Relaxed structures from a DFT study of these cases:
- a regular C-C bond with added 2 H near the interface of SiO2 on the polar faces of 4H-SiC (model 4)
- a regular C-C bond near the interface of SiO2 on the polar faces of 4H-SiC (model 4)

They can include metastable forms and reference structures, such as a clean host or a free molecule. Learned potentials proposed many of the starting structures, and made any amorphous part.

A periodic cell (C92H10O62Si118, charge -2), relaxed in r2SCAN:
282
Lattice="11.0972 0 0 -0.4268 11.089 0 -0.2095 -0.4619 25.8273" pbc="T T T"
C 10.21 9.213 0.543
C 8.882 4.119 0.637
C 1.644 0.391 0.699
C 9.734 1.121 0.707
C 6.708 1.915 0.674
C 0.76 3.328 0.699
C -0.047 6.277 0.75
C 7.174 9.959 0.681
C 4.178 10.663 0.73
C 3.766 2.572 0.817
C 5.918 4.713 0.801
C 2.943 5.531 0.767
C 8.041 7.03 0.78
C 5.068 7.734 0.816
C 2.18 8.559 0.754
Si 6.312 0.15 1.254
Si 0.347 1.606 1.339
Si 8.446 2.369 1.294
Si 10.591 4.567 1.338
Si 1.677 6.785 1.3
Si 9.765 7.518 1.304
Si 0.802 9.745 1.305
Si 8.917 10.457 1.256
Si 3.346 0.84 1.372
Si 2.477 3.815 1.353
Si 7.623 5.302 1.369
Si 4.641 6.004 1.36
Si 6.767 8.235 1.382
Si 5.442 3.054 1.51
Si 3.839 8.969 1.51
C 6.345 0.129 3.186
C 0.358 1.598 3.222
C 8.464 2.349 3.201
C 2.486 3.811 3.245
C 10.598 4.556 3.225
C 1.658 6.789 3.208
C 9.759 7.523 3.205
C 0.791 9.725 3.202
C 8.908 10.46 3.171
C 3.351 0.846 3.255
C 5.472 3.059 3.339
C 7.619 5.293 3.252
C 4.651 6.015 3.255
C 6.771 8.255 3.258
C 3.806 8.986 3.338
Si 9.744 1.103 3.839
Si -0.058 6.29 3.846
Si 10.179 9.237 3.846
Si 7.198 9.986 3.847
Si 1.637 0.362 3.865
Si 6.774 1.833 3.888
Si 3.755 2.573 3.912
Si 0.778 3.324 3.869
Si 8.897 4.061 3.873
Si 5.919 4.797 3.913
Si 2.928 5.54 3.866
Si 8.056 7.023 3.874
Si 5.081 7.741 3.915
Si 2.071 8.498 3.881
Si 4.224 10.727 3.896
C 1.638 0.366 5.742
C 9.741 1.103 5.727
C 0.779 3.32 5.744
C 2.924 5.541 5.743
C -0.065 6.284 5.728
C 2.064 8.503 5.75
C 10.176 9.241 5.727
C 7.194 9.987 5.735
C 6.771 1.838 5.767
C 3.769 2.577 5.774
C 8.895 4.056 5.75
C 5.917 4.796 5.778
C 8.047 7.018 5.752
C 5.069 7.751 5.775
C 4.218 10.726 5.767
Si 8.044 0.612 6.41
Si 5.062 1.355 6.426
Si 2.061 2.096 6.402
Si 10.171 2.823 6.394
Si 7.195 3.563 6.419
Si 4.202 4.305 6.404
Si 1.212 5.048 6.378
Si 9.327 5.783 6.386
Si 6.339 6.518 6.416
Si 3.35 7.268 6.393
Si 0.357 8.009 6.385
Si 8.468 8.75 6.382
Si 5.494 9.485 6.405
Si 2.501 10.23 6.392
Si 10.597 10.967 6.378
C 1.212 5.047 8.249
C 11.022 -0.115 8.254
C 8.036 0.615 8.301
C 5.061 1.354 8.308
C 2.064 2.106 8.274
C 10.166 2.821 8.279
C 7.194 3.563 8.307
C 4.204 4.3 8.274
C 9.32 5.782 8.267
C 6.324 6.513 8.291
C 3.348 7.271 8.263
C 0.354 8.011 8.266
C 8.462 8.749 8.263
C 5.494 9.483 8.287
C 2.503 10.235 8.267
Si 1.64 0.383 8.893
Si 9.742 1.098 8.94
Si 0.774 3.331 8.915
Si 8.905 4.06 8.938
Si 5.899 4.78 8.943
Si 2.925 5.536 8.89
Si -0.064 6.271 8.892
Si 8.031 7.016 8.892
Si 5.05 7.761 8.925
Si 2.073 8.509 8.897
Si 10.168 9.255 8.891
Si 7.195 9.98 8.941
Si 4.213 10.711 8.943
Si 6.758 1.849 8.974
Si 3.772 2.583 8.95
C 1.636 0.392 10.731
C 2.929 5.533 10.73
C 8.024 7.017 10.747
C 9.734 1.093 10.832
C 3.756 2.573 10.818
C 0.757 3.337 10.774
C 8.909 4.071 10.828
C 5.892 4.766 10.825
C -0.061 6.274 10.753
C 5.046 7.761 10.803
C 2.069 8.513 10.758
C 10.169 9.259 10.753
C 7.2 9.982 10.832
C 4.225 10.699 10.812
C 6.758 1.857 10.87
Si 9.75 7.519 11.322
Si 0.367 1.612 11.402
Si 7.602 5.292 11.414
Si 4.611 6.022 11.406
Si 1.66 6.766 11.36
Si 6.759 8.255 11.427
Si 0.792 9.769 11.363
Si 6.338 0.123 11.491
Si 3.344 0.832 11.477
Si 8.482 2.352 11.493
Si 2.465 3.82 11.457
Si 10.62 4.583 11.506
Si 3.75 8.984 11.486
Si 8.904 10.449 11.511
Si 5.417 3.041 11.565
C 9.731 7.525 13.131
C 3.314 0.605 13.227
C 2.312 3.97 13.208
C 1.665 6.8 13.189
C 0.748 9.784 13.193
C 0.368 1.622 13.252
C 7.598 5.33 13.281
C 4.602 6.013 13.273
C 6.768 8.25 13.317
C 6.349 0.127 13.391
C 8.541 2.367 13.403
C 3.749 8.902 13.433
C 5.566 3.074 13.518
C 10.573 4.641 13.502
C 8.906 10.424 13.53
Si 1.674 0.384 13.831
Si 2.868 5.519 13.832
Si 8.105 7.042 13.801
Si 0.82 3.347 13.924
Si 5.902 4.851 13.9
Si -0.013 6.5 13.919
Si 5.072 7.692 13.921
Si 1.863 8.477 13.92
Si 10.311 9.102 13.937
Si 4.152 10.673 13.925
Si 9.823 1.113 13.978
Si 6.867 1.852 14.022
Si 8.853 4.149 14.022
Si 7.133 9.949 14.051
H 3.515 2.638 14.198
C 4.501 2.702 14.616
H 4.718 1.758 15.114
C 0.341 8.032 15.164
H 4.508 3.436 15.412
O 8.417 7.02 15.425
O 1.504 0.455 15.499
O 5.812 5.056 15.535
O 2.851 5.539 15.492
O 10.066 1.197 15.622
O 0.845 3.058 15.587
O 5.346 7.596 15.564
O 4.225 10.535 15.589
O 7.12 1.873 15.662
O 8.59 4.392 15.663
O 6.799 9.877 15.7
Si 0.485 1.56 16.123
H 0.333 8.083 16.245
Si 8.457 5.798 16.486
Si 5.658 6.324 16.53
Si 5.443 10.172 16.577
Si 2.947 5.542 17.081
Si 6.785 1.805 17.223
O 9.803 5.792 17.39
O 7.085 6.144 17.357
O 6.163 0.362 17.533
O 4.344 6.309 17.497
O 5.659 2.909 17.586
O 1.494 6.124 17.558
O 0.574 1.488 17.731
O 3.27 4.13 17.836
O 4.928 9.168 17.787
Si 0.009 6.241 18.206
O 8.051 1.9 18.254
Si 4.538 3.462 18.598
O -0.314 7.793 18.588
Si 0.272 0.916 19.191
O 10.526 10.418 19.151
Si 4.608 9.654 19.302
O 3.934 -0.253 19.417
O 3.824 2.306 19.437
O 0.076 5.278 19.539
Si 0.008 8.986 19.621
O 5.416 4.347 19.669
O 10.165 1.809 19.831
Si 8.543 1.954 19.799
O 1.607 9.041 19.787
O 5.956 10.11 20.023
O 1.625 0.994 20.085
Si 3.241 1.004 20.139
O 2.3 6.502 20.249
O 4.066 8.423 20.229
O 7.944 3.375 20.365
Si 2.564 8.058 20.639
Si 1.116 5.49 20.736
O 8.043 0.77 20.811
Si 6.465 3.898 20.826
O 8.222 9.242 20.925
O -0.513 8.534 21.095
Si 7.084 10.364 21.102
O 1.829 4.182 21.385
O 5.831 2.613 21.574
O 3.671 1.106 21.717
O 8.613 6.745 21.731
Si 9.163 8.267 21.79
O 6.575 5.141 21.858
O 0.418 6.205 22.015
O 2.169 8.233 22.222
Si 4.591 2.179 22.49
O 6.566 10.078 22.616
Si 7.511 6.105 22.739
O 3.804 3.528 22.93
Si 2.455 4.382 22.885
Si 1.402 7.04 23.028
O 2.619 5.959 23.306
O 6.646 7.376 23.359
O 9.185 8.579 23.397
Si 6.254 8.941 23.732
O 5.21 1.552 23.861
O 8.249 5.176 23.887
O 4.645 9.028 23.943
O 7.656 2.552 24.041
O 2.974 -0.343 24.132
O 0.997 1.432 24.099
O 10.124 3.254 24.084
O 1.479 3.92 24.06
O -0.013 10.061 24.065
O 0.326 7.471 24.163
Si 10.373 8.686 24.509
Si 8.656 3.73 24.577
Si 1.477 0.005 24.675
Si 0.478 2.847 24.683
Si 6.271 2.279 24.851
Si 3.469 9.624 24.869
O 7.043 9.45 25.053
O 5.741 3.839 25.206
O 2.45 8.33 25.188
H 9.53 0.669 25.435
H 2.771 5.078 25.505
H -0.26 5.798 25.483
H 7.788 6.571 25.517
H 3.621 2.123 25.551
H 4.801 7.277 25.551

A periodic cell (C92H10O62Si118, charge -2), relaxed in r2SCAN:
282
Lattice="11.0972 0 0 -0.4268 11.089 0 -0.2095 -0.4619 25.8273" pbc="T T T"
C 10.209 9.216 0.544
C 8.88 4.122 0.633
C 1.642 0.394 0.7
C 9.734 1.123 0.709
C 6.706 1.917 0.673
C 0.758 3.33 0.699
C 7.174 9.961 0.687
C 4.177 10.667 0.73
C 3.764 2.576 0.817
C 5.916 4.716 0.798
C 2.943 5.535 0.766
C -0.047 6.28 0.75
C 8.042 7.033 0.779
C 5.068 7.738 0.816
C 2.18 8.562 0.754
Si 6.312 0.152 1.255
Si 0.347 1.609 1.341
Si 8.445 2.372 1.293
Si 10.59 4.571 1.337
Si 1.677 6.789 1.301
Si 9.766 7.521 1.304
Si 0.802 9.748 1.306
Si 8.917 10.46 1.26
Si 3.346 0.843 1.372
Si 2.476 3.819 1.352
Si 7.623 5.305 1.365
Si 4.641 6.008 1.358
Si 6.767 8.237 1.384
Si 5.441 3.057 1.51
Si 3.839 8.973 1.509
C 6.346 0.132 3.187
C 0.362 1.602 3.224
C 8.467 2.351 3.201
C 2.488 3.816 3.244
C 10.6 4.56 3.224
C 7.622 5.297 3.249
C 1.661 6.794 3.209
C 9.763 7.528 3.206
C 0.793 9.73 3.204
C 8.91 10.464 3.175
C 3.353 0.85 3.255
C 5.474 3.063 3.338
C 4.653 6.021 3.254
C 6.774 8.258 3.258
C 3.808 8.991 3.337
Si 9.749 1.107 3.841
Si -0.055 6.295 3.846
Si 7.199 9.989 3.848
Si 1.641 0.367 3.868
Si 6.776 1.836 3.887
Si 3.757 2.577 3.912
Si 0.781 3.327 3.87
Si 8.9 4.065 3.871
Si 5.922 4.802 3.91
Si 2.93 5.545 3.865
Si 8.06 7.027 3.871
Si 5.083 7.747 3.915
Si 2.073 8.503 3.883
Si 10.183 9.243 3.85
Si 4.226 10.731 3.897
C 1.646 0.372 5.747
C 9.751 1.107 5.73
C 0.784 3.324 5.746
C 8.902 4.061 5.747
C 2.928 5.547 5.742
C -0.06 6.288 5.728
C 8.055 7.025 5.747
C 10.182 9.25 5.734
C 7.197 9.989 5.737
C 6.776 1.84 5.766
C 3.773 2.582 5.775
C 5.922 4.804 5.774
C 5.072 7.762 5.775
C 2.069 8.51 5.754
C 4.22 10.731 5.769
Si 11.037 -0.114 6.39
Si 8.055 0.614 6.405
Si 5.065 1.358 6.427
Si 2.067 2.1 6.408
Si 10.176 2.829 6.396
Si 7.202 3.567 6.412
Si 4.207 4.309 6.4
Si 1.216 5.051 6.378
Si 9.331 5.787 6.385
Si 6.346 6.53 6.406
Si 3.356 7.272 6.391
Si 0.361 8.013 6.386
Si 8.474 8.756 6.383
Si 5.495 9.497 6.414
Si 2.506 10.237 6.401
C 1.216 5.05 8.249
C -0.051 -0.106 8.276
C 8.055 0.613 8.286
C 5.065 1.356 8.31
C 2.073 2.111 8.283
C 10.173 2.828 8.283
C 7.201 3.567 8.294
C 4.21 4.306 8.268
C 9.325 5.786 8.265
C 6.335 6.534 8.272
C 3.356 7.275 8.261
C 0.36 8.014 8.267
C 8.471 8.757 8.264
C 5.492 9.501 8.306
C 2.509 10.241 8.282
Si 1.667 0.396 8.927
Si 9.752 1.104 8.943
Si 0.78 3.335 8.923
Si 8.906 4.064 8.941
Si 5.911 4.803 8.914
Si 2.93 5.538 8.885
Si -0.062 6.273 8.89
Si 8.039 7.023 8.891
Si 5.058 7.769 8.92
Si 2.079 8.509 8.894
Si 10.178 9.26 8.893
Si 7.205 9.988 8.942
Si 6.777 1.841 8.95
Si 3.783 2.592 8.954
Si 4.205 10.729 8.973
C 2.931 5.536 10.722
C 8.035 7.025 10.746
C 1.684 0.409 10.797
C 9.749 1.097 10.834
C 6.783 1.829 10.815
C 3.793 2.607 10.822
C 0.767 3.337 10.785
C 8.907 4.074 10.831
C 5.908 4.809 10.762
C -0.06 6.273 10.752
C 5.055 7.771 10.798
C 2.076 8.507 10.753
C 10.183 9.265 10.755
C 7.208 9.985 10.833
C 4.199 10.724 10.88
Si 9.757 7.522 11.323
Si 0.37 1.616 11.421
Si 7.597 5.3 11.425
Si 4.618 6.021 11.386
Si 1.661 6.76 11.352
Si 6.772 8.257 11.427
Si 0.808 9.764 11.354
Si 6.349 0.127 11.497
Si 8.476 2.351 11.492
Si 5.515 3.084 11.498
Si 2.481 3.828 11.463
Si 10.618 4.581 11.508
Si 3.756 8.972 11.478
Si 8.914 10.456 11.51
Si 3.386 0.933 11.569
C 9.744 7.532 13.133
C 2.316 3.946 13.218
C 4.594 6.005 13.248
C 1.664 6.783 13.18
C 0.795 9.772 13.18
C 0.365 1.608 13.274
C 5.73 3.118 13.254
C 7.588 5.355 13.297
C 6.777 8.252 13.316
C 6.35 0.112 13.4
C 8.541 2.348 13.396
C 3.741 8.89 13.419
C 3.358 0.77 13.532
C 10.567 4.631 13.504
C 8.925 10.421 13.53
Si 2.873 5.5 13.824
Si 8.113 7.042 13.814
Si 1.594 0.335 13.886
Si 0.811 3.34 13.934
Si 5.853 4.767 13.859
Si -0.012 6.489 13.916
Si 5.086 7.662 13.903
Si 1.877 8.444 13.922
Si 10.331 9.1 13.931
Si 9.794 1.119 13.984
Si 6.807 1.895 13.961
Si 8.829 4.14 14.002
Si 4.206 10.596 13.984
Si 7.152 9.941 14.054
H 3.53 2.804 14.384
C 3.703 1.783 14.687
H 4.728 1.706 15.024
C 0.358 8.026 15.159
O 8.44 7.013 15.439
O 1.313 0.336 15.529
O 5.671 4.913 15.508
O 2.801 5.522 15.482
O 5.363 7.515 15.538
O 9.971 1.236 15.638
H 3.116 1.539 15.568
O 7.012 1.905 15.622
O 0.834 3.014 15.594
O 8.582 4.364 15.647
O 4.271 10.389 15.625
O 6.852 9.84 15.71
Si 0.391 1.543 16.145
H 0.341 8.081 16.24
Si 8.443 5.763 16.47
Si 5.609 6.207 16.481
Si 5.511 10.112 16.611
Si 2.904 5.506 17.072
Si 6.744 1.808 17.192
O 7.04 6.045 17.297
O 9.769 5.758 17.404
O 6.206 0.332 17.526
O 4.311 6.26 17.472
O 5.568 2.852 17.569
O 1.456 6.099 17.555
O 0.535 1.482 17.745
O 3.205 4.1 17.842
O 4.991 9.125 17.827
O 8.012 1.947 18.227
Si -0.025 6.22 18.209
Si 4.483 3.436 18.593
O -0.344 7.778 18.575
O 10.492 10.402 19.147
Si 0.239 0.899 19.204
Si 4.598 9.633 19.318
O 3.917 -0.272 19.394
O 3.772 2.294 19.457
O 5.383 4.324 19.648
O 0.038 5.269 19.55
Si -0.02 8.97 19.608
O 10.13 1.802 19.825
Si 8.508 1.967 19.774
O 1.581 9.027 19.773
O 1.597 0.958 20.093
Si 3.216 0.973 20.141
O 5.912 10.107 20.08
O 2.263 6.49 20.247
O 4.036 8.401 20.228
O 7.917 3.384 20.358
Si 2.533 8.045 20.632
Si 1.083 5.478 20.742
O 8.008 0.779 20.785
Si 6.433 3.897 20.813
O 8.213 9.256 20.931
O 10.565 8.514 21.084
Si 7.073 10.377 21.117
O 1.801 4.17 21.387
O 5.807 2.61 21.568
O 3.666 1.069 21.716
O 8.585 6.746 21.72
O 6.542 5.144 21.843
Si 9.146 8.264 21.787
O 0.394 6.192 22.028
O 2.142 8.228 22.215
Si 4.574 2.159 22.484
O 6.584 10.096 22.642
Si 7.486 6.102 22.728
O 3.775 3.502 22.924
Si 2.438 4.374 22.881
Si 1.388 7.032 23.027
O 2.612 5.953 23.293
O 6.632 7.379 23.354
O 9.183 8.57 23.395
Si 6.253 8.945 23.737
O 5.203 1.547 23.859
O 8.228 5.17 23.873
O 4.643 9.039 23.94
O 7.649 2.548 24.038
O 2.968 -0.342 24.132
O 0.993 1.435 24.099
O 10.116 3.254 24.082
O 1.466 3.929 24.067
O -0.021 10.064 24.065
O 0.325 7.471 24.171
Si 10.369 8.685 24.509
Si 8.647 3.73 24.571
Si 1.471 0.007 24.675
Si 0.469 2.849 24.684
Si 6.263 2.277 24.848
Si 3.466 9.629 24.869
O 7.046 9.44 25.061
O 5.734 3.838 25.203
O 2.452 8.332 25.188
H 9.531 0.669 25.437
H 2.77 5.082 25.504
H -0.26 5.801 25.483
H 7.791 6.576 25.516
H 3.619 2.125 25.551
H 4.803 7.282 25.551

A periodic cell (C92H10O62Si118, charge +4), relaxed in r2SCAN:
282
Lattice="11.0972 0 0 -0.4268 11.089 0 -0.2095 -0.4619 25.8273" pbc="T T T"
C 10.212 9.212 0.55
C 8.885 4.116 0.638
C 1.644 0.39 0.702
C 9.738 1.12 0.714
C 6.715 1.913 0.688
C 0.762 3.326 0.704
C 7.174 9.962 0.681
C 4.178 10.663 0.736
C 3.77 2.572 0.825
C 5.922 4.713 0.804
C 2.946 5.532 0.773
C -0.044 6.277 0.756
C 8.046 7.029 0.786
C 5.07 7.734 0.821
C 2.178 8.558 0.758
Si 6.314 0.149 1.245
Si 8.92 10.457 1.245
Si 0.351 1.605 1.331
Si 8.453 2.369 1.287
Si 2.479 3.815 1.341
Si 10.594 4.566 1.328
Si 4.646 6.004 1.349
Si 1.679 6.786 1.291
Si 9.77 7.518 1.298
Si 0.803 9.745 1.299
Si 3.347 0.839 1.362
Si 7.629 5.302 1.359
Si 6.77 8.236 1.371
Si 5.446 3.054 1.506
Si 3.84 8.968 1.502
C 6.351 0.127 3.195
C 0.366 1.598 3.231
C 8.474 2.349 3.21
C 10.605 4.557 3.232
C 1.664 6.79 3.216
C 9.767 7.523 3.216
C 0.797 9.724 3.212
C 8.914 10.46 3.18
C 3.356 0.845 3.262
C 5.479 3.059 3.347
C 2.492 3.812 3.251
C 7.628 5.293 3.259
C 4.658 6.016 3.261
C 6.778 8.255 3.264
C 3.811 8.984 3.344
Si 1.644 0.361 3.847
Si 9.753 1.103 3.822
Si 0.785 3.325 3.849
Si 2.934 5.542 3.845
Si -0.051 6.291 3.83
Si 10.186 9.238 3.833
Si 7.205 9.985 3.83
Si 6.783 1.832 3.866
Si 3.761 2.573 3.891
Si 8.907 4.062 3.855
Si 5.929 4.798 3.892
Si 8.064 7.024 3.856
Si 5.088 7.742 3.897
Si 2.077 8.498 3.866
Si 4.231 10.725 3.875
C 9.756 1.103 5.744
C -0.055 6.284 5.742
C 10.186 9.242 5.745
C 1.648 0.364 5.755
C 6.784 1.838 5.774
C 3.778 2.578 5.784
C 0.789 3.322 5.753
C 8.909 4.057 5.763
C 5.93 4.801 5.785
C 2.933 5.544 5.751
C 8.059 7.02 5.764
C 5.078 7.754 5.789
C 2.075 8.502 5.766
C 7.204 9.985 5.75
C 4.225 10.722 5.775
Si 8.059 0.609 6.381
Si 5.075 1.35 6.383
Si 2.066 2.093 6.367
Si 10.185 2.825 6.372
Si 7.209 3.565 6.385
Si 4.214 4.312 6.364
Si 1.223 5.049 6.354
Si 9.338 5.785 6.366
Si 6.353 6.525 6.389
Si 3.361 7.267 6.372
Si 0.366 8.009 6.367
Si 8.48 8.75 6.366
Si 5.503 9.488 6.385
Si 2.51 10.228 6.371
Si 10.61 10.965 6.362
C -0.056 -0.116 8.283
C 8.058 0.611 8.307
C 5.078 1.346 8.304
C 2.072 2.102 8.278
C 10.187 2.824 8.307
C 7.211 3.566 8.311
C 4.219 4.308 8.268
C 1.226 5.049 8.266
C 9.334 5.785 8.283
C 6.342 6.526 8.3
C 3.362 7.267 8.285
C 0.367 8.011 8.284
C 8.477 8.75 8.285
C 5.502 9.489 8.314
C 2.513 10.23 8.289
Si 3.789 2.584 8.839
Si 1.656 0.379 8.864
Si 9.759 1.097 8.913
Si 6.783 1.843 8.903
Si 0.796 3.337 8.88
Si 8.921 4.067 8.906
Si 5.919 4.797 8.876
Si 2.937 5.534 8.853
Si -0.053 6.277 8.868
Si 8.049 7.02 8.877
Si 5.064 7.764 8.902
Si 2.083 8.499 8.878
Si 10.182 9.251 8.88
Si 7.212 9.98 8.917
Si 4.216 10.711 8.907
C 3.793 2.578 10.747
C 1.662 0.393 10.776
C 0.799 3.342 10.833
C 8.926 4.07 10.848
C 5.91 4.792 10.811
C 2.944 5.522 10.761
C -0.045 6.277 10.77
C 8.042 7.018 10.774
C 5.062 7.769 10.829
C 2.086 8.495 10.781
C 10.189 9.257 10.785
C 9.751 1.094 10.854
C 6.782 1.845 10.853
C 7.212 9.985 10.852
C 4.216 10.71 10.869
Si 5.474 3.064 11.349
Si 2.533 3.801 11.338
Si 9.765 7.516 11.332
Si 3.364 0.88 11.36
Si 0.365 1.603 11.392
Si 7.62 5.298 11.395
Si 4.626 6.041 11.384
Si 1.667 6.756 11.358
Si 6.784 8.256 11.426
Si 0.813 9.745 11.354
Si 6.361 0.114 11.468
Si 8.495 2.35 11.457
Si 10.63 4.598 11.46
Si 3.76 8.973 11.473
Si 8.919 10.444 11.501
C 1.714 6.687 13.221
C 9.762 7.505 13.167
C 0.865 9.803 13.209
C 0.344 1.608 13.284
C 7.566 5.268 13.312
C 4.609 6.039 13.295
C 6.794 8.248 13.34
C 6.362 0.116 13.413
C 3.416 1.096 13.415
C 8.461 2.365 13.412
C 5.249 2.989 13.431
C 2.695 3.623 13.364
C 3.775 2.557 13.541
C 10.673 4.61 13.532
C 3.745 8.983 13.469
C 8.93 10.414 13.573
Si 5.809 4.784 13.822
Si 8.111 7.021 13.831
Si 1.653 0.41 13.859
Si 6.738 1.838 13.921
Si 0.864 3.272 13.856
Si 2.948 5.478 13.9
Si 5.106 7.73 13.922
Si 9.772 1.098 13.989
Si 8.886 4.12 13.978
Si 0.019 6.497 13.968
Si 1.917 8.431 13.953
Si 10.362 9.105 13.958
Si 4.204 10.75 13.983
Si 7.158 9.929 14.092
C 0.396 8.026 15.176
O 8.428 6.912 15.449
O 1.479 0.402 15.519
O 2.807 5.354 15.545
O 5.407 7.466 15.542
O 10.038 1.282 15.636
O 0.934 2.974 15.649
O 5.581 4.854 15.591
O 4.215 10.666 15.619
O 7.112 2.134 15.721
H 7.782 2.913 15.745
O 8.532 4.263 15.653
O 6.744 9.883 15.716
Si 0.432 1.391 16.243
H 1.612 3.444 16.166
H 5.554 4.025 16.165
H 0.394 8.088 16.258
Si 8.463 5.708 16.521
Si 5.601 6.301 16.611
Si 5.409 10.204 16.626
Si 2.857 5.563 17.168
O 7.027 5.959 17.313
Si 6.679 1.892 17.375
O 5.48 3 17.443
O 9.793 5.658 17.391
O 6.139 0.431 17.509
O 1.389 6.121 17.503
O 4.274 6.321 17.512
O 0.563 1.448 17.8
O 4.891 9.182 17.768
O 3.161 4.14 17.892
O 7.95 2.07 18.311
Si -0.06 6.206 18.284
O -0.43 7.75 18.573
Si 4.429 3.458 18.679
O 10.495 10.377 19.146
Si 0.231 0.855 19.299
Si 4.58 9.59 19.348
O 3.787 2.197 19.359
O 3.913 -0.313 19.451
O 0.053 5.202 19.549
O 5.413 4.296 19.645
Si -0.039 8.931 19.635
O 1.568 8.953 19.704
O 10.112 1.79 19.824
Si 8.499 1.993 19.897
O 5.966 10.031 19.979
O 1.601 0.949 20.131
Si 3.221 0.938 20.195
O 2.246 6.436 20.178
O 4.029 8.318 20.169
O 7.934 3.417 20.444
Si 2.517 7.987 20.607
O 7.946 0.765 20.775
Si 1.095 5.428 20.771
Si 6.434 3.906 20.898
O 8.257 9.281 20.926
O 10.568 8.477 21.097
Si 7.06 10.332 21.109
O 1.839 4.134 21.393
O 5.786 2.59 21.55
O 3.668 1.092 21.735
O 8.547 6.75 21.713
Si 9.137 8.254 21.812
O 6.497 5.169 21.875
O 0.399 6.168 22.018
O 2.132 8.197 22.171
Si 4.584 2.159 22.533
O 6.524 10.056 22.599
Si 7.474 6.114 22.763
O 3.809 3.514 22.945
Si 2.46 4.366 22.908
Si 1.387 7.019 23.032
O 2.62 5.953 23.279
O 6.623 7.378 23.385
O 9.173 8.562 23.408
Si 6.227 8.939 23.749
O 5.225 1.529 23.876
O 8.226 5.169 23.876
O 4.621 9.025 23.941
O 7.657 2.547 24.034
O 2.967 -0.339 24.129
O 0.988 1.432 24.095
O 10.126 3.267 24.079
O 1.482 3.924 24.082
O -0.021 10.056 24.061
O 0.319 7.462 24.159
Si 10.37 8.682 24.512
Si 8.655 3.73 24.57
Si 1.467 0.005 24.669
Si 0.472 2.845 24.684
Si 6.284 2.271 24.862
Si 3.456 9.629 24.87
O 7.028 9.472 25.053
O 5.745 3.829 25.213
O 2.441 8.331 25.194
H 9.535 0.669 25.44
H 2.775 5.081 25.51
H -0.259 5.798 25.488
H 7.798 6.569 25.522
H 3.626 2.122 25.558
H 4.8 7.276 25.555
